Relaxed structures: AgAlS2

In AgAlS2, one S atom in 16 (site 2 of 2) was replaced by Cl or Se. All runs used one cell of 32 atoms, in which the atoms and the lattice relaxed.

AgAlS2 (Pna21), relaxed in r2SCAN:
{"group": "Pna2_1", "cell": {"a": 6.597, "b": 8.006, "c": 6.456}, "sites": [["Ag", "4a", 0.0853, 0.126, 0.9999], ["Al", "4a", 0.0701, 0.6255, 0.0078], ["S", "4a", 0.0563, 0.6055, 0.6581], ["S", "4a", 0.1013, 0.1437, 0.6074]]}

AgAlS2 (Pna21), relaxed in r2SCAN+D3(BJ):
{"group": "Pna2_1", "cell": {"a": 6.552, "b": 7.96, "c": 6.429}, "sites": [["Ag", "4a", 0.0853, 0.1268, 0.9991], ["Al", "4a", 0.0707, 0.6255, 0.008], ["S", "4a", 0.0567, 0.6058, 0.6583], ["S", "4a", 0.0999, 0.1428, 0.6078]]}

Cl substituting for S (site 2 of 2) in AgAlS2 (Pna21), 1 in 16, relaxed in r2SCAN:
32
Lattice="-6.6264 0.0048 -6.5335 6.5991 -0.013 -6.5049 -0.0029 -8.1273 -6.5243" pbc="T T T"
Al -0.526 -4.945 -16.294
Cl 0.739 -6.808 -15.632
Ag -2.812 -5.045 -13.014
Ag 3.885 -5.044 -13.025
Al 0.45 -3.034 -13.01
Ag 0.503 -7.207 -12.588
S 2.615 -2.89 -12.35
S -0.668 -1.157 -12.386
S -3.692 -7.254 -11.988
S 2.988 -7.237 -12.006
S -0.401 -4.898 -12.049
Ag -1.123 -1.741 -9.992
Al -3.605 -7.103 -9.75
Al -0.454 -5.055 -9.769
Ag 2.806 -3.068 -9.82
Ag -3.804 -2.997 -9.797
Al 2.839 -7.054 -9.738
S 0.65 -6.933 -9.139
S -2.62 -5.208 -9.073
S 3.996 -5.227 -9.035
S 0.447 -3.255 -8.761
S -6.197 -3.165 -8.785
S 3.61 -0.876 -8.714
S -3.017 -0.755 -8.698
Ag 0.583 -7.096 -6.588
Al 0.466 -3.067 -6.492
Al -2.887 -0.995 -6.454
Al 3.767 -1.008 -6.441
S 2.622 -2.858 -5.81
S -0.716 -1.241 -5.836
S -0.328 -4.939 -5.495
Ag -0.599 -1.01 -3.26

Cl substituting for S (site 2 of 2) in AgAlS2 (Pna21), 1 in 16, relaxed in PBEsol:
32
Lattice="-6.6212 -0.0102 -6.4823 6.5929 -0.0138 -6.4529 -0.0119 -7.9819 -6.4826" pbc="T T T"
Al -0.541 -4.873 -16.165
Cl 0.738 -6.714 -15.472
Ag -2.775 -4.969 -12.929
Ag 3.923 -4.966 -12.945
Al 0.461 -2.995 -12.916
Ag 0.536 -7.11 -12.456
S -0.652 -1.125 -12.259
S 2.628 -2.898 -12.238
S -0.427 -4.866 -11.993
S -3.719 -7.092 -11.926
S 2.961 -7.074 -11.946
Ag -1.163 -1.76 -9.938
Ag 2.762 -3.006 -9.757
Al -3.608 -6.974 -9.676
Al 2.806 -6.911 -9.67
Al -0.473 -4.959 -9.705
Ag -3.848 -2.941 -9.73
S 0.618 -6.841 -9.035
S -2.639 -5.064 -8.99
S 3.962 -5.087 -8.947
S 0.461 -3.155 -8.727
S -6.181 -3.071 -8.748
S 3.644 -0.909 -8.664
S -3.002 -0.783 -8.656
Ag 0.61 -6.985 -6.532
Al 0.464 -3.026 -6.448
Al -2.887 -0.989 -6.403
Al 3.774 -1.009 -6.379
S -0.714 -1.204 -5.764
S 2.625 -2.859 -5.744
S -0.358 -4.902 -5.479
Ag -0.629 -0.974 -3.247

Cl substituting for S (site 2 of 2) in AgAlS2 (Pna21), 1 in 16, relaxed in r2SCAN+D3(BJ):
32
Lattice="-6.5668 0.0191 -6.5073 6.5413 -0.0184 -6.4805 0.01 -8.0702 -6.4935" pbc="T T T"
Al -0.523 -4.914 -16.221
Cl 0.704 -6.798 -15.569
Ag -2.795 -5.011 -12.961
Ag 3.861 -5.018 -12.975
Al 0.456 -3.002 -12.955
Ag 0.52 -7.126 -12.614
S 2.613 -2.875 -12.303
S -0.629 -1.118 -12.337
S -0.397 -4.858 -12.004
S -3.649 -7.196 -11.921
S 2.975 -7.186 -11.949
Ag -1.092 -1.714 -9.958
Ag 2.795 -3.036 -9.795
Al -3.579 -7.054 -9.69
Al 2.809 -7.005 -9.693
Al -0.456 -5.008 -9.732
Ag -3.756 -2.947 -9.748
S 0.626 -6.894 -9.113
S -2.611 -5.156 -9.027
S 3.947 -5.182 -8.988
S 0.458 -3.227 -8.72
S -6.13 -3.139 -8.743
S 3.576 -0.876 -8.664
S -2.971 -0.724 -8.656
Ag 0.608 -7.021 -6.582
Al 0.476 -3.044 -6.46
Al -2.846 -0.974 -6.423
Al 3.751 -1.003 -6.402
S 2.619 -2.847 -5.77
S -0.686 -1.216 -5.807
S -0.315 -4.91 -5.465
Ag -0.604 -1.035 -3.25

Se substituting for S (site 2 of 2) in AgAlS2 (Pna21), 1 in 16, relaxed in r2SCAN:
32
Lattice="-6.6282 0.0194 -6.4691 6.627 -0.0176 -6.4679 0.0214 -8.0274 -6.4674" pbc="T T T"
Al -0.495 -4.978 -16.136
Se 0.639 -6.952 -15.448
Ag -2.735 -4.989 -12.942
Ag 3.88 -5.014 -12.938
Al 0.471 -3.004 -12.9
Ag 0.603 -7.014 -12.816
S -0.664 -1.15 -12.275
S 2.639 -2.861 -12.249
S -3.638 -7.164 -11.925
S 2.995 -7.187 -11.903
S -0.371 -4.842 -11.907
Ag -0.689 -1.155 -9.76
Al -3.706 -7.02 -9.664
Ag -3.849 -3.017 -9.711
Ag 2.743 -2.974 -9.715
Al 2.87 -7.012 -9.646
Al -0.436 -5.016 -9.647
S 0.7 -6.862 -9.004
S -2.605 -5.16 -9.006
S 3.97 -5.141 -9.012
S 0.397 -3.172 -8.673
S -6.23 -3.141 -8.693
S 3.729 -0.857 -8.685
S -2.983 -0.831 -8.672
Ag 0.614 -7.003 -6.452
Al 0.469 -3 -6.415
Al -2.844 -0.999 -6.419
Al 3.788 -1.014 -6.425
S 2.642 -2.854 -5.777
S -0.68 -1.167 -5.766
S -0.37 -4.854 -5.459
Ag -0.53 -1.003 -3.23

Se substituting for S (site 2 of 2) in AgAlS2 (Pna21), 1 in 16, relaxed in PBEsol:
32
Lattice="-6.6069 0.0163 -6.4234 6.6074 -0.013 -6.4239 0.0179 -7.8873 -6.4216" pbc="T T T"
Al -0.501 -4.889 -16.021
Se 0.619 -6.869 -15.321
Ag -2.688 -4.906 -12.861
Ag 3.905 -4.926 -12.858
Al 0.479 -2.95 -12.806
Ag 0.631 -6.896 -12.733
S -0.647 -1.091 -12.166
S 2.649 -2.849 -12.14
S -3.652 -7.002 -11.862
S 2.964 -7.02 -11.837
S -0.388 -4.795 -11.842
Ag -3.873 -2.96 -9.656
Ag 2.704 -2.917 -9.657
Ag -0.72 -1.143 -9.703
Al -3.706 -6.89 -9.594
Al 2.85 -6.883 -9.573
Al -0.445 -4.93 -9.575
S 0.679 -6.782 -8.912
S -2.616 -5.026 -8.92
S 3.941 -5.007 -8.925
S -6.188 -3.052 -8.651
S 0.416 -3.08 -8.632
S -2.955 -0.853 -8.628
S 3.733 -0.873 -8.644
Ag 0.636 -6.883 -6.414
Al 0.475 -2.944 -6.366
Al -2.827 -0.986 -6.368
Al 3.782 -0.997 -6.376
S 2.652 -2.845 -5.717
S -0.661 -1.107 -5.697
S -0.388 -4.806 -5.441
Ag -0.567 -0.986 -3.211

Se substituting for S (site 2 of 2) in AgAlS2 (Pna21), 1 in 16, relaxed in r2SCAN+D3(BJ):
32
Lattice="-6.5839 0.0212 -6.4427 6.5822 -0.0191 -6.4409 0.0231 -7.9799 -6.4405" pbc="T T T"
Al -0.493 -4.95 -16.068
Se 0.624 -6.923 -15.383
Ag -2.718 -4.962 -12.894
Ag 3.854 -4.988 -12.888
Ag 0.603 -6.966 -12.767
Al 0.472 -2.987 -12.846
S 2.63 -2.851 -12.194
S -0.65 -1.135 -12.224
S -3.613 -7.117 -11.874
S 2.977 -7.142 -11.852
S -0.372 -4.815 -11.857
Ag -3.818 -2.992 -9.677
Ag 2.727 -2.95 -9.68
Ag -0.694 -1.161 -9.727
Al -3.686 -6.978 -9.622
Al 2.848 -6.969 -9.605
Al -0.437 -4.986 -9.606
S 0.687 -6.829 -8.964
S -2.596 -5.122 -8.965
S 3.936 -5.102 -8.972
S -6.182 -3.119 -8.657
S 0.398 -3.151 -8.636
S 3.708 -0.854 -8.649
S -2.965 -0.826 -8.633
Ag 0.614 -6.956 -6.431
Al 0.469 -2.983 -6.386
Al -2.821 -0.991 -6.39
Al 3.767 -1.008 -6.398
S 2.633 -2.844 -5.75
S -0.666 -1.152 -5.74
S -0.368 -4.83 -5.436
Ag -0.524 -1.005 -3.222

Se substituting for S (site 2 of 2) in AgAlS2 (Pna21), 1 in 16, relaxed in HSE06:
32
Lattice="-6.6596 0.0148 -6.4709 6.6598 -0.0134 -6.4711 0.0168 -8.054 -6.4701" pbc="T T T"
Al -0.496 -4.992 -16.145
Se 0.661 -6.954 -15.457
Ag -2.737 -5.002 -12.938
Ag 3.907 -5.024 -12.938
Al 0.466 -3.012 -12.904
Ag 0.606 -7.053 -12.818
S 2.638 -2.861 -12.262
S -0.685 -1.167 -12.278
S -3.654 -7.196 -11.933
S 3.008 -7.213 -11.91
S -0.364 -4.858 -11.913
Al -3.715 -7.045 -9.671
Al 2.888 -7.036 -9.652
Al -0.433 -5.035 -9.652
Ag -3.892 -3.041 -9.705
Ag 2.744 -2.996 -9.712
Ag -0.672 -1.121 -9.744
S 0.716 -6.876 -9.01
S -2.605 -5.188 -9.019
S 3.999 -5.169 -9.022
S -6.276 -3.154 -8.695
S 0.387 -3.183 -8.68
S 3.737 -0.859 -8.69
S -2.997 -0.839 -8.682
Ag 0.614 -7.042 -6.442
Al 0.464 -3.007 -6.42
Al -2.864 -1.008 -6.426
Al 3.798 -1.019 -6.428
S 2.64 -2.856 -5.786
S -0.698 -1.18 -5.773
S -0.368 -4.866 -5.463
Ag -0.545 -0.989 -3.221
